Relaxed point defects in Ge5Al2O13 (P-1)

Each is one defect in a periodic cell, named by the atoms that it adds and removes. Nearby atoms may have rearranged, and its site needn't be the most stable one. Unless it was free, the lattice is the bulk crystal's, which may come from another functional.

One interstitial H atom (Al24Ge60HO156, charge +1), loosely relaxed in r2SCAN+rVV10:
241
Lattice="-7.3902 6.4777 0.0156 -8.3914 -6.4653 -0.0013 2.301 -3.8436 21.4462" pbc="T T T"
O -5.721 -4.313 0.137
O -2.583 2.145 0.129
O -7.836 2.161 0.125
O -8.341 -4.661 0.526
O -10.475 1.813 0.537
O -5.21 1.806 0.533
O -14.261 -0.022 1.123
O -8.982 -0.018 1.099
O -3.748 -0.026 1.111
Ge -7.863 -1.484 1.537
O -11.606 -0.374 1.521
O -6.365 -0.381 1.516
O -1.101 -0.377 1.502
Ge -6.823 -4.71 1.63
Ge -13.138 -1.459 1.634
Ge -2.625 -1.459 1.618
Ge -8.94 1.812 1.58
Ge -3.671 1.773 1.619
O -9.392 -2.541 1.749
O -4.15 -2.553 1.75
O -6.268 3.911 1.763
O -12.016 -2.903 2.162
O -6.788 -2.893 2.179
O -8.902 3.565 2.173
O -10.539 -4.735 2.729
O -5.281 -4.742 2.721
O -7.407 1.727 2.717
O -7.911 -5.105 3.144
O -4.748 1.383 3.146
Ge -5.232 -2.958 3.249
H -8.637 0.056 3.226
Ge -6.243 0.329 3.244
O -9.966 1.289 3.161
Ge -10.489 -2.95 3.259
Ge -11.582 0.284 3.286
Ge -1.055 0.281 3.27
Ge -7.361 3.522 3.261
O -13.103 -0.787 3.389
O -2.594 -0.788 3.373
O -7.973 -0.661 3.367
O -10.462 -1.167 3.836
O -5.237 -1.16 3.792
O -7.335 5.31 3.806
O -8.931 -2.983 4.327
O -3.68 -2.996 4.3
O -5.814 3.476 4.329
O -11.548 -3.386 4.791
O -6.29 -3.4 4.767
O -8.423 3.064 4.779
Ge -7.847 -4.44 4.902
Ge -14.19 -1.214 4.904
Ge -3.668 -1.218 4.887
Ge -9.989 2.047 4.917
Ge -4.716 2.051 4.913
O -9.409 -5.472 5.037
Ge -8.996 -1.279 5.034
O -11.537 1.001 5.042
O -6.277 0.994 5.023
O -6.77 -5.896 5.447
O -3.647 0.577 5.45
O -8.921 0.557 5.474
O -12.6 -1.229 5.896
O -7.343 -1.24 5.862
O -2.081 -1.237 5.872
O -4.707 -1.695 6.374
O -6.835 4.779 6.395
Ge -11.589 -2.657 6.53
Ge -6.285 -2.657 6.489
O -9.994 -1.719 6.465
Ge -7.359 0.549 6.529
Ge -2.102 0.546 6.53
Ge -12.624 0.551 6.547
Ge -8.421 3.829 6.499
O -7.828 -3.739 6.641
O -9.958 2.734 6.651
O -4.713 2.721 6.657
O -10.546 -4.15 7.297
O -5.273 -4.153 7.278
O -7.409 2.317 7.285
O -8.95 -6.067 7.617
O -11.078 0.404 7.632
O -5.82 0.397 7.614
Al -7.717 -7.44 8.042
O -6.165 -6.58 8.01
Al -4.583 -0.972 8.042
O -8.288 -0.12 8.011
O -3.031 -0.116 8.008
Al -8.753 -4.224 8.111
Al -3.489 -4.228 8.105
Al -9.85 -0.956 8.102
Al -5.629 2.238 8.126
O -1.11 -2.052 8.284
O -11.65 -2.049 8.323
O -6.366 -2.049 8.284
O -9.307 -2.583 8.949
O -4.04 -2.587 8.929
O -6.174 3.885 8.944
Al -1.661 -0.398 9.144
Al -11.072 -3.611 9.242
Al -5.809 -3.609 9.225
Al -12.192 -0.388 9.165
Al -6.919 -0.399 9.15
Al -7.941 2.866 9.234
O -7.392 -4.423 9.29
O -9.521 2.046 9.299
O -4.263 2.039 9.298
O -4.596 -5.003 9.644
O -6.726 1.467 9.65
O -9.855 -5.002 9.651
O -8.224 -6.933 9.882
O -10.357 -0.458 9.904
O -5.095 -0.464 9.885
O -13.061 -0.957 10.602
O -7.798 -0.963 10.59
O -2.536 -0.965 10.584
Ge -8.304 -5.156 10.731
Ge -3.047 -5.153 10.729
Ge -9.37 -1.925 10.749
Ge -4.111 -1.921 10.731
Ge -5.176 1.315 10.738
Ge -6.243 4.55 10.746
O -10.949 -2.876 10.887
O -5.689 -2.875 10.872
O -0.43 -2.882 10.868
O -8.388 -3.38 11.572
O -3.129 -3.381 11.562
O -5.259 3.09 11.575
O -6.755 -5.309 11.803
O -8.885 1.164 11.813
O -3.625 1.159 11.81
Al -5.544 -6.703 12.24
O -9.219 -5.888 12.163
O -3.959 -5.89 12.16
Al -7.673 -0.231 12.248
Al -2.412 -0.235 12.241
O -6.088 0.58 12.169
Al -11.822 -3.444 12.33
Al -6.559 -3.445 12.32
Al -1.3 -3.449 12.315
O -7.314 -7.73 12.521
O -9.441 -1.256 12.534
O -4.182 -1.259 12.524
O -12.373 -1.791 13.173
O -7.112 -1.795 13.168
O -1.851 -1.798 13.161
Al -7.863 -6.084 13.352
O -5.184 -3.734 13.442
Al -8.894 -2.873 13.427
Al -3.634 -2.874 13.415
Al -9.99 0.391 13.361
Al -4.731 0.385 13.359
Al -5.764 3.598 13.426
O -10.445 -3.732 13.452
O -7.314 2.738 13.452
O -7.658 -4.241 13.834
O -2.397 -4.243 13.826
O -4.527 2.229 13.84
O -6.073 -6.163 14.164
O -8.203 0.311 14.175
O -2.943 0.307 14.171
O -8.787 -6.563 14.812
O -3.525 -6.569 14.803
O -5.657 -0.095 14.818
Ge -11.373 -4.386 14.937
Ge -6.113 -4.389 14.928
Ge -0.85 -4.393 14.92
Ge -5.053 -7.669 14.961
Ge -7.185 -1.195 14.974
Ge -1.923 -1.198 14.967
O -6.639 -8.618 15.065
O -8.769 -2.146 15.082
O -3.508 -2.148 15.071
O -11.393 -2.601 15.58
O -6.131 -2.604 15.573
O -0.87 -2.609 15.566
O -9.834 -4.413 16.015
O -4.571 -4.416 16.005
O -6.701 2.057 16.016
O -7.201 -4.822 16.413
O -1.938 -4.829 16.404
O -4.07 1.645 16.421
Ge -3.489 -5.878 16.543
Ge -8.75 -5.872 16.555
Ge -9.809 -2.614 16.573
Ge -4.544 -2.617 16.562
Ge 0.716 -2.621 16.556
Ge -5.62 0.596 16.561
O -5.049 -6.913 16.676
O -7.18 -0.44 16.691
O -1.918 -0.445 16.685
O -7.659 -7.307 17.126
O -9.792 -0.833 17.14
O -4.529 -0.839 17.134
O -6.146 -9.14 17.66
O -8.279 -2.665 17.676
O -3.015 -2.671 17.664
O -10.896 -3.031 18.086
O -5.635 -3.037 18.074
O -0.373 -3.038 18.067
Ge -6.112 -7.343 18.186
Ge -12.423 -4.105 18.186
Ge -7.165 -4.109 18.179
Ge -1.897 -4.113 18.164
Ge -8.245 -0.867 18.202
Ge -2.98 -0.872 18.194
O -8.688 -5.19 18.315
O -3.424 -5.19 18.299
O -5.558 1.279 18.319
O -6.053 -5.547 18.709
O -8.186 0.926 18.729
O -2.925 0.921 18.725
O -4.58 -7.382 19.285
O -6.715 -0.909 19.305
O -1.452 -0.915 19.299
O -7.207 -7.733 19.689
O -9.341 -1.256 19.709
O -4.073 -1.263 19.698
Ge -9.788 -5.58 19.811
Ge -4.517 -5.581 19.783
Ge -5.597 -2.352 19.808
Ge -0.335 -2.359 19.807
Ge -10.863 -2.349 19.831
Ge -6.657 0.891 19.819
O -1.852 -3.451 19.941
O -12.378 -3.443 19.962
O -7.115 -3.447 19.955
O -4.48 -3.794 20.349
O 0.782 -3.797 20.34
O -9.741 -3.789 20.356
O -8.273 -5.627 20.933
O -3.021 -5.624 20.929
O -5.144 0.844 20.94
O -10.887 -5.965 21.323
O -5.633 -5.987 21.277
O -7.766 0.502 21.329
Ge -6.088 -10.302 21.439
Ge -7.163 -7.074 21.435
Ge -1.902 -7.06 21.437
Ge -8.221 -3.829 21.446
Ge -2.946 -3.824 21.425
Ge -4.013 -0.586 21.443
